Relaxed structures from a DFT study of an adatom of O on free-standing monolayer 1T-ZrSe2

They can include metastable forms and reference structures, such as a clean host or a free molecule. Learned potentials proposed many of the starting structures, and made any amorphous part.

A slab (OSe72Zr36, net moment 2 μB), relaxed in HSE06:
109
Lattice="22.7534 0 0 -11.3767 19.705 0 0 0 19" pbc="T T F"
Se 16.978 1.15 7.155
Se 20.866 1.096 7.188
Se 2.003 1.172 7.153
Se 0.026 4.402 7.215
Se 18.938 4.397 7.217
Se -1.896 7.674 7.222
Se 1.912 7.669 7.247
Se 17.051 7.666 7.246
Se 3.798 10.935 7.249
Se 15.159 10.94 7.246
Se -3.796 10.952 7.236
Se 0.001 10.95 7.238
Se 9.472 14.09 7.159
Se -5.693 14.235 7.222
Se -1.899 14.235 7.236
Se 1.892 14.23 7.224
Se 5.687 14.204 7.223
Se 13.26 14.22 7.226
Se -7.584 17.532 7.225
Se -3.791 17.529 7.245
Se -0.005 17.527 7.246
Se 3.776 17.528 7.223
Se 7.611 17.513 7.216
Se 5.713 1.115 7.256
Se 9.486 1.107 7.26
Se 13.264 1.108 7.262
Se 3.827 4.399 7.256
Se 7.598 4.382 7.283
Se 11.378 4.378 7.285
Se 15.152 4.383 7.262
Se 9.484 7.646 7.284
Se 5.703 7.654 7.261
Se 13.265 7.651 7.26
Se 7.586 10.903 7.258
Se 11.373 10.907 7.257
Se 11.311 17.546 7.27
Zr 0.169 0.148 8.644
Zr 18.81 0.102 8.605
Zr -1.896 3.303 8.734
Zr 9.45 16.182 8.668
Zr 5.681 16.418 8.747
Zr 3.851 0.007 8.814
Zr 7.6 0.002 8.822
Zr 11.363 0 8.824
Zr 5.706 3.296 8.846
Zr 17.045 3.344 8.825
Zr 1.932 3.356 8.811
Zr -3.784 6.585 8.786
Zr -0.004 6.585 8.787
Zr 3.805 6.588 8.826
Zr 15.162 6.584 8.825
Zr 5.679 9.832 8.828
Zr 9.48 9.828 8.848
Zr 13.28 9.837 8.824
Zr -5.686 9.861 8.8
Zr -1.898 9.863 8.8
Zr 1.89 9.859 8.804
Zr -7.583 13.144 8.787
Zr -3.795 13.14 8.799
Zr -0.006 13.138 8.801
Zr 3.781 13.135 8.79
Zr 7.545 13.065 8.814
Zr 11.403 13.075 8.814
Zr -5.694 16.416 8.786
Zr -1.9 16.418 8.798
Zr 1.892 16.408 8.788
Zr 13.258 16.43 8.758
Zr 3.737 19.697 8.827
Zr 9.485 3.289 8.854
Zr 13.266 3.289 8.851
Zr 7.593 6.563 8.855
Zr 11.375 6.561 8.855
Se 9.554 18.549 10.188
Se 18.979 2.144 10.29
Se -0.001 2.186 10.308
Se -1.895 5.458 10.336
Se -7.61 15.342 10.341
Se 3.809 15.336 10.341
Se 7.587 15.318 10.321
Se 11.349 15.321 10.317
Se -9.51 18.643 10.306
Se 5.745 18.63 10.292
Se 3.791 2.197 10.374
Se 7.588 2.179 10.403
Se 11.382 2.176 10.405
Se 15.183 2.185 10.38
Se 1.884 5.487 10.386
Se 5.681 5.479 10.405
Se 9.485 5.47 10.426
Se 13.288 5.475 10.406
Se 17.084 5.479 10.387
Se -3.79 8.76 10.36
Se -0.007 8.76 10.362
Se 3.777 8.765 10.389
Se 7.576 8.757 10.407
Se 11.389 8.757 10.405
Se 15.184 8.763 10.385
Se -1.901 12.048 10.367
Se 1.894 12.049 10.362
Se 5.672 12.043 10.389
Se 9.477 12.032 10.377
Se 13.282 12.047 10.384
Se -5.695 12.052 10.358
Se -3.803 15.331 10.358
Se 0.002 15.328 10.36
Se -5.693 18.602 10.382
Se -1.895 18.597 10.382
Se 1.904 18.595 10.387
O 9.393 18.683 11.847

A slab (OSe72Zr36, charge -1, net moment 1 μB), relaxed in r2SCAN+rVV10:
109
Lattice="22.7573 0 0 -11.3786 19.7084 0 0 0 19" pbc="T T F"
Se 1.961 1.133 7.143
Se 17.003 1.132 7.144
Se 20.86 1.11 7.127
Se 9.482 14.16 7.14
Se 7.571 17.512 7.124
Se 11.392 17.513 7.122
Se 5.703 1.104 7.224
Se 9.483 1.101 7.232
Se 13.262 1.103 7.226
Se 0.011 4.39 7.195
Se 3.806 4.387 7.225
Se 7.59 4.383 7.241
Se 11.375 4.382 7.241
Se 15.158 4.387 7.226
Se 18.953 4.39 7.195
Se -1.896 7.668 7.214
Se 1.903 7.667 7.226
Se 5.694 7.662 7.233
Se 9.482 7.659 7.24
Se 13.27 7.661 7.231
Se 17.062 7.666 7.225
Se -3.794 10.947 7.226
Se 0.002 10.948 7.227
Se 3.794 10.942 7.225
Se 7.586 10.934 7.224
Se 11.378 10.934 7.222
Se 15.171 10.942 7.222
Se -5.685 14.232 7.21
Se -1.896 14.236 7.226
Se 1.893 14.232 7.213
Se 5.685 14.219 7.193
Se 13.278 14.219 7.189
Se -7.57 17.524 7.19
Se -3.787 17.524 7.223
Se -0.005 17.523 7.224
Se 3.778 17.524 7.194
Zr 0.045 0.024 8.634
Zr 18.92 0.026 8.635
Zr 9.483 16.375 8.629
Zr 20.861 3.274 8.738
Zr 5.698 16.43 8.735
Zr 13.267 16.428 8.732
Zr 7.582 0.002 8.794
Zr 11.383 0.002 8.795
Zr 1.889 3.279 8.777
Zr 5.685 3.282 8.795
Zr 9.482 3.285 8.809
Zr 13.279 3.283 8.796
Zr 17.075 3.279 8.779
Zr 0 6.563 8.778
Zr 3.792 6.565 8.796
Zr 7.586 6.57 8.809
Zr 11.379 6.57 8.808
Zr 15.172 6.565 8.795
Zr 18.965 6.562 8.778
Zr -1.896 9.851 8.789
Zr 1.9 9.853 8.797
Zr 5.693 9.858 8.795
Zr 9.482 9.86 8.793
Zr 13.271 9.858 8.792
Zr 17.066 9.852 8.794
Zr -3.794 13.14 8.787
Zr 0.003 13.14 8.789
Zr 3.799 13.143 8.777
Zr 11.378 13.149 8.774
Zr 15.167 13.142 8.773
Zr 7.587 13.15 8.776
Zr -5.695 16.427 8.774
Zr -1.896 16.427 8.795
Zr 1.903 16.427 8.777
Zr -7.594 19.704 8.776
Zr 3.801 19.705 8.779
Se 9.483 18.612 10.207
Se -0.017 2.147 10.29
Se 18.982 2.147 10.291
Se 3.781 2.182 10.347
Se 15.183 2.183 10.349
Se -1.897 5.451 10.329
Se -5.695 12.05 10.348
Se 9.483 12.059 10.345
Se 13.271 12.057 10.349
Se -7.607 15.341 10.323
Se -3.801 15.331 10.348
Se 3.814 15.341 10.327
Se 7.615 15.366 10.287
Se 11.351 15.366 10.286
Se -9.527 18.618 10.288
Se 5.735 18.619 10.29
Se 7.581 2.185 10.366
Se 11.383 2.186 10.367
Se 1.888 5.465 10.353
Se 5.684 5.472 10.367
Se 9.482 5.475 10.377
Se 13.281 5.473 10.367
Se 17.077 5.465 10.353
Se -3.792 8.753 10.35
Se -0.002 8.752 10.351
Se 3.791 8.761 10.36
Se 7.586 8.767 10.366
Se 11.38 8.767 10.365
Se 15.173 8.762 10.358
Se -1.897 12.045 10.355
Se 1.902 12.05 10.351
Se 5.694 12.057 10.351
Se 0.007 15.331 10.35
Se -5.702 18.61 10.35
Se -1.897 18.611 10.358
Se 1.909 18.611 10.353
O 9.483 18.603 11.878

A slab (OSe72Zr36, charge -1, net moment 1 μB), relaxed in r2SCAN+rVV10:
109
Lattice="22.7573 0 0 -11.3786 19.7084 0 0 0 19" pbc="T T F"
Se 2.003 1.156 7.478
Se 5.723 1.108 7.619
Se 20.754 1.12 7.593
Se 0.004 4.403 7.614
Se 3.821 4.401 7.62
Se 11.347 17.413 7.592
Se -7.563 17.509 7.613
Se 9.501 1.105 7.674
Se 13.291 1.097 7.716
Se 7.619 4.398 7.661
Se 11.409 4.39 7.71
Se 15.203 4.362 7.74
Se 18.928 4.381 7.7
Se -1.92 7.665 7.684
Se 1.901 7.678 7.657
Se 5.707 7.675 7.674
Se 9.507 7.684 7.71
Se 13.291 7.673 7.735
Se 17.064 7.66 7.726
Se -3.806 10.941 7.698
Se -0.01 10.948 7.684
Se 15.166 10.947 7.726
Se 3.799 10.961 7.688
Se 7.596 10.96 7.715
Se 11.38 10.984 7.739
Se -5.7 14.212 7.684
Se -1.902 14.225 7.684
Se 1.898 14.234 7.709
Se 13.259 14.201 7.699
Se 5.687 14.251 7.74
Se -3.778 17.515 7.657
Se 0.014 17.517 7.688
Se 3.807 17.507 7.74
Se 17.167 1.028 7.827
Se 9.475 14.352 7.827
Se 7.576 17.512 7.842
Zr 0.114 0.065 8.861
Zr 3.852 0.001 9.166
Zr 7.622 0.005 9.213
Zr -1.871 3.264 9.167
Zr 1.928 3.334 9.166
Zr 5.707 3.295 9.2
Zr 9.495 3.291 9.249
Zr -0.004 6.578 9.211
Zr 3.816 6.597 9.213
Zr 7.598 6.576 9.249
Zr 1.895 9.853 9.24
Zr -5.683 16.416 9.211
Zr -1.897 16.422 9.24
Zr -9.486 16.455 9.166
Zr 13.286 3.28 9.292
Zr 17.088 3.254 9.313
Zr -3.784 6.556 9.283
Zr 11.392 6.577 9.285
Zr 15.186 6.564 9.302
Zr -5.687 9.855 9.29
Zr -1.897 9.856 9.258
Zr 5.701 9.878 9.261
Zr 9.484 9.865 9.292
Zr 13.279 9.868 9.302
Zr -3.79 13.137 9.258
Zr 0.003 13.14 9.254
Zr 3.789 13.127 9.284
Zr -7.592 13.152 9.283
Zr 7.603 13.171 9.288
Zr 11.362 13.17 9.313
Zr 1.885 16.426 9.284
Zr 0.027 19.706 9.261
Zr 3.829 19.706 9.288
Zr 5.654 16.402 9.356
Zr 9.476 16.571 9.488
Zr 7.711 19.628 9.489
O 9.769 18.778 9.854
Se 0.037 2.083 10.646
Se -9.555 18.698 10.646
Se 3.795 2.19 10.735
Se 7.583 2.191 10.788
Se 11.376 2.189 10.835
Se -1.857 5.445 10.787
Se 1.904 5.449 10.762
Se 5.69 5.47 10.788
Se 9.48 5.473 10.826
Se 0.009 8.744 10.809
Se 3.789 8.743 10.807
Se -3.778 8.757 10.84
Se 7.584 8.757 10.835
Se -1.897 12.043 10.823
Se 1.882 12.03 10.829
Se 5.677 12.022 10.845
Se -5.683 12.058 10.84
Se -3.801 15.344 10.809
Se -0.019 15.323 10.829
Se -7.591 15.377 10.786
Se -5.707 18.632 10.762
Se -1.913 18.617 10.806
Se 1.871 18.613 10.845
Se 15.181 2.189 10.869
Se 19.06 2.207 10.872
Se 13.28 5.475 10.857
Se 17.091 5.469 10.864
Se 11.382 8.763 10.857
Se 15.179 8.763 10.865
Se 9.487 12.052 10.869
Se 13.282 12.066 10.864
Se 3.75 15.304 10.883
Se 7.53 15.258 10.919
Se 11.442 15.402 10.871
Se 5.601 18.6 10.919
Se 9.037 18.355 11.522

A slab (OSe72Zr36, charge -1, net moment 3 μB), relaxed in r2SCAN+rVV10:
109
Lattice="22.7573 0 0 -11.3786 19.7084 0 0 0 19" pbc="T T F"
Se 16.963 1.144 7.144
Se 7.579 17.516 7.149
Se 5.722 1.117 7.246
Se 13.246 1.115 7.245
Se 20.867 1.059 7.188
Se 2.006 1.151 7.152
Se 0.023 4.382 7.204
Se 3.824 4.395 7.249
Se 15.147 4.389 7.247
Se 18.945 4.38 7.203
Se -1.895 7.665 7.212
Se 1.912 7.663 7.232
Se 17.053 7.662 7.23
Se -3.794 10.948 7.226
Se 0.001 10.947 7.227
Se 3.802 10.938 7.239
Se 15.161 10.94 7.238
Se 9.479 14.135 7.156
Se -5.686 14.236 7.218
Se -1.897 14.239 7.225
Se 1.89 14.233 7.217
Se 5.689 14.207 7.203
Se 13.271 14.215 7.207
Se -7.562 17.532 7.208
Se -3.785 17.533 7.242
Se -0.01 17.532 7.241
Se 3.763 17.53 7.204
Se 11.374 17.53 7.172
Se 9.484 1.114 7.261
Se 7.599 4.393 7.279
Se 11.37 4.392 7.28
Se 5.704 7.665 7.261
Se 9.484 7.667 7.279
Se 13.262 7.664 7.26
Se 7.592 10.934 7.259
Se 11.372 10.937 7.257
Zr 0.161 0.073 8.641
Zr 18.811 0.059 8.615
Zr 9.474 16.283 8.602
Zr -1.896 3.282 8.732
Zr -9.473 16.42 8.74
Zr 5.677 16.417 8.73
Zr 3.847 0 8.805
Zr 7.601 0.002 8.827
Zr 11.365 0.001 8.826
Zr 1.925 3.321 8.803
Zr 5.705 3.292 8.84
Zr 13.262 3.289 8.841
Zr 17.044 3.318 8.802
Zr -3.788 6.571 8.776
Zr -0.002 6.571 8.779
Zr 3.802 6.58 8.824
Zr 15.165 6.578 8.821
Zr 5.684 9.847 8.826
Zr 13.28 9.848 8.824
Zr -5.685 9.856 8.796
Zr -1.896 9.853 8.791
Zr 1.892 9.855 8.799
Zr -7.574 13.142 8.783
Zr -3.79 13.137 8.795
Zr -0.005 13.136 8.795
Zr 3.78 13.139 8.784
Zr 7.556 13.109 8.822
Zr 11.405 13.11 8.823
Zr -5.682 16.42 8.787
Zr -1.897 16.42 8.806
Zr 1.888 16.417 8.785
Zr 3.742 19.703 8.803
Zr 9.484 3.291 8.854
Zr 7.591 6.571 8.856
Zr 11.375 6.57 8.857
Zr 9.482 9.848 8.851
Se 9.494 18.654 10.182
Se 18.975 2.134 10.289
Se -0.004 2.152 10.3
Se -1.896 5.441 10.335
Se -7.605 15.34 10.34
Se 3.812 15.34 10.337
Se 7.62 15.377 10.291
Se 11.336 15.379 10.293
Se -9.503 18.621 10.311
Se 5.722 18.618 10.298
Se 3.791 2.188 10.376
Se 7.587 2.182 10.409
Se 11.383 2.181 10.409
Se 15.181 2.183 10.373
Se 1.883 5.47 10.378
Se 5.681 5.48 10.412
Se 9.485 5.476 10.428
Se 13.289 5.478 10.411
Se 17.086 5.465 10.375
Se -3.788 8.747 10.355
Se -0.006 8.747 10.358
Se 3.781 8.766 10.387
Se 7.577 8.772 10.413
Se 11.39 8.772 10.411
Se 15.185 8.765 10.384
Se -5.691 12.046 10.365
Se -1.897 12.036 10.364
Se 1.896 12.046 10.367
Se 5.679 12.059 10.386
Se 9.481 12.065 10.391
Se 13.285 12.059 10.385
Se -3.8 15.323 10.365
Se 0.006 15.322 10.364
Se -5.691 18.599 10.384
Se -1.895 18.599 10.397
Se 1.902 18.597 10.382
O 9.454 18.561 11.856

A slab (OSe72Zr36, charge -1, net moment 1 μB), relaxed in HSE06:
109
Lattice="22.7534 0 0 -11.3767 19.705 0 0 0 19" pbc="T T F"
Se 1.939 1.119 7.114
Se 17.022 1.119 7.116
Se 20.857 1.11 7.112
Se 9.481 14.181 7.114
Se 7.571 17.507 7.112
Se 11.391 17.507 7.11
Se 5.694 1.098 7.175
Se 9.481 1.096 7.179
Se 13.268 1.098 7.177
Se 0.008 4.386 7.157
Se 3.798 4.382 7.175
Se 7.586 4.38 7.181
Se 11.375 4.38 7.182
Se 15.163 4.382 7.177
Se 18.952 4.385 7.158
Se -1.896 7.665 7.173
Se 1.898 7.665 7.177
Se 5.69 7.662 7.179
Se 9.481 7.661 7.182
Se 13.272 7.662 7.18
Se 17.063 7.665 7.178
Se -3.793 10.946 7.182
Se 0.001 10.947 7.182
Se 3.792 10.944 7.177
Se 7.584 10.941 7.176
Se 11.377 10.941 7.176
Se 15.17 10.944 7.177
Se -5.686 14.23 7.173
Se -1.896 14.232 7.182
Se 1.894 14.23 7.173
Se 5.687 14.221 7.157
Se 13.275 14.22 7.156
Se -7.574 17.519 7.156
Se -3.789 17.516 7.177
Se -0.002 17.517 7.177
Se 3.783 17.52 7.158
Zr 0.022 0.012 8.638
Zr 18.939 0.013 8.64
Zr 9.481 16.396 8.639
Zr 7.577 0 8.738
Zr 11.385 0 8.74
Zr 1.883 3.267 8.732
Zr 5.68 3.279 8.734
Zr 9.481 3.282 8.743
Zr 13.281 3.279 8.736
Zr 17.078 3.267 8.734
Zr 20.857 3.267 8.707
Zr -0.001 6.557 8.733
Zr 3.789 6.561 8.739
Zr 7.583 6.569 8.743
Zr 11.378 6.569 8.744
Zr 15.173 6.561 8.74
Zr 18.962 6.556 8.734
Zr -1.896 9.848 8.742
Zr 1.9 9.85 8.745
Zr 17.061 9.85 8.746
Zr 5.693 9.859 8.739
Zr 9.481 9.862 8.735
Zr 13.268 9.859 8.739
Zr -3.796 13.138 8.742
Zr 0.004 13.139 8.742
Zr 3.802 13.143 8.734
Zr 15.16 13.143 8.733
Zr 7.593 13.157 8.732
Zr 11.369 13.157 8.732
Zr -5.698 16.426 8.733
Zr -1.896 16.425 8.745
Zr 1.907 16.426 8.734
Zr 5.703 16.429 8.707
Zr 13.259 16.429 8.706
Zr -7.606 19.701 8.732
Zr 3.813 19.702 8.734
Se 9.481 18.61 10.226
Se -0.014 2.161 10.262
Se 3.785 2.185 10.296
Se 7.581 2.188 10.302
Se 11.379 2.188 10.303
Se 15.176 2.185 10.298
Se 18.976 2.162 10.263
Se -1.896 5.458 10.286
Se 1.892 5.465 10.298
Se 5.686 5.471 10.302
Se 9.481 5.473 10.307
Se 13.275 5.472 10.303
Se 17.069 5.466 10.299
Se -3.792 8.752 10.299
Se 0 8.752 10.299
Se 3.793 8.757 10.301
Se 7.585 8.761 10.303
Se 11.376 8.761 10.303
Se 15.168 8.757 10.302
Se -5.693 12.045 10.299
Se -1.896 12.042 10.302
Se 1.901 12.045 10.299
Se 5.693 12.049 10.298
Se 13.269 12.049 10.298
Se 9.481 12.05 10.297
Se -7.598 15.334 10.285
Se -3.797 15.328 10.299
Se 0.005 15.328 10.299
Se 3.806 15.334 10.286
Se 7.602 15.352 10.262
Se 11.36 15.352 10.262
Se -9.511 18.612 10.262
Se -5.697 18.61 10.298
Se -1.896 18.611 10.301
Se 1.905 18.61 10.299
Se 5.719 18.611 10.263
O 9.48 18.611 11.89

A slab (OSe72Zr36, charge -2), relaxed in r2SCAN+rVV10:
109
Lattice="22.7573 0 0 -11.3786 19.7084 0 0 0 19" pbc="T T F"
Se 9.464 1.084 7.13
Se 13.302 1.085 7.141
Se 11.383 4.375 7.11
Se 5.669 7.657 7.136
Se 9.478 7.674 7.113
Se 13.285 7.672 7.119
Se 17.09 7.653 7.149
Se -0.001 10.939 7.116
Se -3.788 10.952 7.121
Se 3.788 10.956 7.119
Se 7.588 10.979 7.147
Se 15.171 10.975 7.149
Se -1.906 14.238 7.113
Se 1.908 14.24 7.117
Se 0.003 17.511 7.113
Se 7.539 4.355 7.153
Se 15.223 4.354 7.171
Se -1.878 7.635 7.187
Se 1.873 7.636 7.18
Se 11.38 11.009 7.174
Se -5.707 14.265 7.184
Se 5.708 14.27 7.191
Se -3.83 17.514 7.174
Se 3.834 17.517 7.189
Se 5.616 1.067 7.281
Se 17.141 1.069 7.302
Se 3.73 4.333 7.284
Se 19.023 4.333 7.302
Se 9.495 14.311 7.305
Se 13.262 14.309 7.302
Se -0.005 4.327 7.354
Se -7.635 17.543 7.351
Se 7.633 17.546 7.364
Se 1.743 1.008 7.714
Se 21.012 1.008 7.725
Se 11.377 17.695 7.725
Zr 11.379 -0.002 8.672
Zr 9.478 3.278 8.672
Zr 13.282 3.278 8.684
Zr 3.776 6.552 8.747
Zr 7.576 6.57 8.676
Zr 11.379 6.571 8.668
Zr 15.182 6.57 8.69
Zr -1.898 9.85 8.7
Zr -5.686 9.856 8.687
Zr 1.899 9.851 8.697
Zr 5.687 9.857 8.68
Zr 9.478 9.864 8.689
Zr 13.28 9.865 8.692
Zr -3.797 13.14 8.698
Zr 0.001 13.14 8.663
Zr 3.799 13.141 8.702
Zr -1.898 16.429 8.69
Zr 1.9 16.429 8.698
Zr -3.816 19.703 8.74
Zr 5.673 3.275 8.8
Zr 17.087 3.276 8.826
Zr -3.775 6.552 8.763
Zr 0.002 6.56 8.819
Zr -7.592 13.163 8.762
Zr 7.593 13.164 8.765
Zr 11.379 13.16 8.828
Zr -5.698 16.43 8.814
Zr 5.7 16.431 8.829
Zr 3.817 19.703 8.761
Zr -1.868 3.256 9.006
Zr 1.874 3.254 8.995
Zr -9.495 16.462 9.005
Zr 9.497 16.463 9.012
Zr -7.624 19.702 8.993
Zr 7.625 19.704 9.009
Zr 0.003 0.002 10.118
Se 11.375 2.191 10.241
Se 9.49 5.479 10.232
Se 13.263 5.481 10.241
Se 11.378 8.746 10.244
Se 7.585 8.756 10.247
Se -1.882 12.055 10.247
Se 1.881 12.052 10.247
Se -0.002 15.315 10.244
Se 7.639 2.198 10.299
Se 15.114 2.199 10.319
Se 5.723 5.516 10.303
Se 17.034 5.521 10.322
Se -3.799 8.806 10.276
Se 0.002 8.83 10.295
Se 3.801 8.802 10.267
Se 15.171 8.76 10.255
Se -5.652 12.018 10.275
Se 5.654 12.014 10.275
Se 9.461 11.992 10.323
Se 13.298 11.994 10.323
Se -3.732 15.298 10.29
Se 3.73 15.295 10.299
Se -1.856 18.601 10.259
Se 1.85 18.6 10.269
Se -1.932 5.63 10.424
Se 1.939 5.631 10.415
Se -7.468 15.222 10.422
Se 7.471 15.219 10.43
Se -5.533 18.574 10.41
Se 5.535 18.572 10.428
Se 3.885 2.243 10.502
Se 18.877 2.243 10.52
Se 11.381 15.229 10.521
Se -9.039 18.366 10.749
Se 0.006 2.696 10.751
Se 9.048 18.365 10.759
O 0.008 0.002 11.89

A slab (OSe72Zr36, charge -2), relaxed in r2SCAN+rVV10:
109
Lattice="22.7573 0 0 -11.3786 19.7084 0 0 0 19" pbc="T T F"
Se 9.461 1.082 7.14
Se 13.297 1.082 7.141
Se 11.379 4.371 7.11
Se 5.666 7.653 7.141
Se 9.474 7.67 7.11
Se 13.283 7.67 7.111
Se 17.091 7.653 7.143
Se 0 10.939 7.123
Se -3.786 10.953 7.123
Se 3.785 10.954 7.122
Se 7.585 10.975 7.141
Se 15.173 10.975 7.142
Se -1.905 14.238 7.122
Se 1.905 14.239 7.122
Se 0 17.51 7.121
Se 7.537 4.352 7.161
Se 15.22 4.352 7.162
Se -1.875 7.636 7.187
Se 1.874 7.635 7.186
Se 11.379 11.006 7.162
Se -5.704 14.267 7.186
Se 5.704 14.267 7.186
Se -3.829 17.514 7.185
Se 3.829 17.515 7.185
Se 5.619 1.067 7.291
Se 17.138 1.067 7.292
Se 3.732 4.333 7.292
Se 19.023 4.334 7.293
Se 9.493 14.309 7.293
Se 13.264 14.309 7.292
Se -0.001 4.328 7.353
Se -7.631 17.545 7.352
Se 7.631 17.545 7.352
Se 1.744 1.008 7.715
Se 21.013 1.007 7.716
Se 11.378 17.695 7.715
Zr 9.478 3.276 8.679
Zr 13.282 3.277 8.68
Zr 7.575 6.569 8.679
Zr 11.378 6.57 8.664
Zr 15.182 6.569 8.681
Zr -1.898 9.849 8.704
Zr 1.899 9.85 8.704
Zr -5.687 9.856 8.682
Zr 5.687 9.856 8.681
Zr 9.478 9.863 8.68
Zr 13.28 9.863 8.681
Zr -3.798 13.139 8.704
Zr 0 13.139 8.672
Zr 3.798 13.14 8.703
Zr -1.899 16.428 8.702
Zr 1.9 16.428 8.702
Zr 0 19.706 8.68
Zr 5.673 3.275 8.812
Zr 17.086 3.275 8.814
Zr -3.775 6.552 8.757
Zr 0.001 6.558 8.822
Zr 3.775 6.552 8.756
Zr -7.592 13.163 8.756
Zr 7.593 13.163 8.756
Zr 11.379 13.159 8.814
Zr -5.699 16.429 8.82
Zr 5.7 16.43 8.821
Zr -3.817 19.702 8.754
Zr 3.817 19.702 8.755
Zr -1.87 3.254 8.998
Zr 1.873 3.253 8.998
Zr -9.496 16.461 8.998
Zr 9.497 16.461 8.998
Zr -7.625 19.701 8.997
Zr 7.625 19.703 8.998
Zr 0 0 10.119
Se 11.378 2.193 10.244
Se 9.493 5.481 10.234
Se 13.264 5.481 10.235
Se 11.378 8.747 10.235
Se 7.588 8.758 10.245
Se 15.169 8.758 10.246
Se 7.641 2.199 10.31
Se 15.116 2.199 10.311
Se 5.725 5.518 10.311
Se 17.032 5.518 10.313
Se -3.802 8.803 10.274
Se 0 8.828 10.3
Se 3.803 8.803 10.272
Se -5.657 12.015 10.273
Se 5.657 12.014 10.272
Se 9.462 11.992 10.312
Se 13.295 11.992 10.312
Se -1.883 12.052 10.254
Se 1.883 12.052 10.253
Se -3.734 15.296 10.299
Se 0 15.314 10.253
Se 3.733 15.295 10.299
Se -1.854 18.601 10.271
Se 1.854 18.601 10.272
Se -1.936 5.627 10.421
Se 1.937 5.628 10.42
Se -7.473 15.218 10.42
Se 7.473 15.218 10.42
Se -5.537 18.572 10.419
Se 5.536 18.572 10.42
Se 3.882 2.241 10.508
Se 18.875 2.241 10.509
Se 11.379 15.227 10.509
Se 0 2.694 10.748
Se -9.044 18.362 10.747
Se 9.045 18.362 10.748
O 0.002 -0.001 11.89

A slab (OSe72Zr36), relaxed in r2SCAN+rVV10:
109
Lattice="22.7573 0 0 -11.3786 19.7084 0 0 0 19" pbc="T T F"
Se 1.932 1.194 7.512
Se 11.277 17.529 7.546
Se 20.876 1.105 7.599
Se -0.015 4.422 7.615
Se 3.816 4.417 7.613
Se 7.571 4.371 7.625
Se 11.38 4.374 7.633
Se 18.961 4.385 7.644
Se 5.69 7.691 7.639
Se 9.48 7.677 7.63
Se 5.613 1.045 7.661
Se 9.468 1.077 7.664
Se 13.266 1.075 7.669
Se 17.068 1.093 7.655
Se 15.175 4.372 7.65
Se -1.9 7.696 7.681
Se 1.896 7.701 7.659
Se 13.285 7.664 7.65
Se 17.085 7.655 7.678
Se 15.21 10.905 7.694
Se -0.006 10.991 7.727
Se 3.787 10.976 7.683
Se 7.587 10.971 7.651
Se 11.404 10.987 7.671
Se 1.869 14.242 7.735
Se 5.678 14.245 7.685
Se 9.507 14.231 7.668
Se -0.034 17.494 7.742
Se 3.775 17.513 7.696
Se 7.56 17.522 7.655
Se -3.789 10.997 7.761
Se -1.927 14.242 7.806
Se -7.427 17.387 7.837
Se 13.38 14.359 7.863
Se -3.933 17.408 7.919
Se -5.695 14.357 7.969
Zr 0.095 0.017 9.128
Zr 1.904 3.322 9.127
Zr 15.168 -0.001 9.24
Zr 18.986 0.017 9.196
Zr -1.885 3.281 9.172
Zr 5.686 3.263 9.188
Zr 9.452 3.261 9.198
Zr 13.265 3.277 9.207
Zr 17.07 3.276 9.217
Zr -3.773 6.549 9.239
Zr 11.361 6.541 9.185
Zr 15.168 6.546 9.228
Zr 0.009 6.588 9.213
Zr 3.802 6.579 9.206
Zr 7.582 6.572 9.193
Zr 13.242 9.806 9.249
Zr 5.688 9.862 9.226
Zr 9.482 9.868 9.196
Zr 15.185 12.992 9.237
Zr 7.591 13.146 9.225
Zr 5.669 16.439 9.25
Zr 9.439 16.436 9.211
Zr -9.609 16.711 9.199
Zr -7.741 19.683 9.226
Zr -3.842 19.674 9.214
Zr 11.361 0.003 9.254
Zr -5.654 9.792 9.276
Zr -1.879 9.867 9.275
Zr 1.901 9.871 9.251
Zr 0.001 13.165 9.346
Zr 3.795 13.154 9.269
Zr 11.397 13.173 9.27
Zr 1.868 16.432 9.297
Zr -3.777 13.156 9.394
Zr -1.951 16.462 9.362
Zr -5.882 16.386 9.845
O -9.554 18.761 9.794
Se 0.038 2.161 10.713
Se 3.735 2.185 10.746
Se 9.571 18.665 10.727
Se 7.571 2.242 10.774
Se 11.365 2.215 10.783
Se 15.173 2.204 10.785
Se 18.993 2.195 10.765
Se -1.873 5.45 10.775
Se 1.907 5.468 10.753
Se 5.688 5.47 10.755
Se 9.476 5.485 10.756
Se 13.258 5.467 10.772
Se 17.072 5.459 10.789
Se -3.773 8.722 10.834
Se 0.021 8.745 10.817
Se 11.355 8.743 10.778
Se 15.159 8.72 10.803
Se 3.812 8.758 10.792
Se 7.598 8.758 10.766
Se 1.927 12.034 10.85
Se 5.712 12.047 10.802
Se 9.484 12.046 10.793
Se 13.235 11.989 10.819
Se 3.814 15.34 10.835
Se 7.601 15.342 10.796
Se 11.372 15.404 10.78
Se 1.9 18.646 10.826
Se 5.72 18.642 10.79
Se -5.672 11.938 10.903
Se -1.864 12.008 10.907
Se 0.035 15.344 10.898
Se -1.916 18.682 10.853
Se -5.715 18.875 10.909
Se -3.68 15.305 11.037
Se -7.065 14.528 11.488
Se -8.103 16.648 11.481
